Relaxed crystal structures

LiBaPd (P63/mmc), relaxed in r2SCAN:
{"group": "P6_3/mmc", "cell": {"a": 4.557, "c": 8.964}, "sites": [["Ba", "2a", 0, 0, 0], ["Pd", "2c", "1/3", "2/3", 0.25], ["Li", "2d", "1/3", "2/3", 0.75]]}

BaPdAg (P63/mmc), relaxed in PBEsol:
{"group": "P6_3/mmc", "cell": {"a": 4.628, "c": 8.549}, "sites": [["Ba", "2a", 0, 0, 0], ["Pd", "2c", "1/3", "2/3", 0.25], ["Ag", "2d", "1/3", "2/3", 0.75]]}

LiSrPd (P63/mmc), relaxed in r2SCAN:
{"group": "P6_3/mmc", "cell": {"a": 4.475, "c": 8.336}, "sites": [["Sr", "2a", 0, 0, 0], ["Pd", "2c", "1/3", "2/3", 0.25], ["Li", "2d", "1/3", "2/3", 0.75]]}

LiSrPd (Immm), relaxed in r2SCAN:
{"group": "Immm", "cell": {"a": 4.42, "b": 8.015, "c": 8.442}, "sites": [["Sr", "4i", 0, 0, 0.2586], ["Pd", "4g", 0, 0.3329, 0], ["Li", "4h", 0, 0.3165, 0.5]]}

BaPdZn (P63/mmc), relaxed in r2SCAN:
{"group": "P6_3/mmc", "cell": {"a": 4.489, "c": 9.123}, "sites": [["Ba", "2a", 0, 0, 0], ["Pd", "2c", "1/3", "2/3", 0.25], ["Zn", "2d", "1/3", "2/3", 0.75]]}

BaPdAl (P63/mmc), relaxed in r2SCAN:
{"group": "P6_3/mmc", "cell": {"a": 4.33, "c": 10.396}, "sites": [["Ba", "2a", 0, 0, 0], ["Pd", "2c", "1/3", "2/3", 0.25], ["Al", "2d", "1/3", "2/3", 0.75]]}

RaPdZn (P63/mmc), relaxed in r2SCAN:
{"group": "P6_3/mmc", "cell": {"a": 4.506, "c": 9.599}, "sites": [["Ra", "2a", 0, 0, 0], ["Pd", "2c", "1/3", "2/3", 0.25], ["Zn", "2d", "1/3", "2/3", 0.75]]}

RaPdZn (P4/nmm), relaxed in r2SCAN:
{"group": "P4/nmm", "origin": 2, "cell": {"a": 4.421, "c": 9.077}, "sites": [["Zn", "2a", 0.75, 0.25, 0], ["Pd", "2c", 0.25, 0.25, 0.1487], ["Ra", "2c", 0.25, 0.25, 0.6974]]}

RaPdZn (P-6m2), relaxed in r2SCAN:
{"group": "P-6m2", "cell": {"a": 4.502, "c": 4.796}, "sites": [["Ra", "1a", 0, 0, 0], ["Pd", "1d", "1/3", "2/3", 0.5], ["Zn", "1f", "2/3", "1/3", 0.5]]}
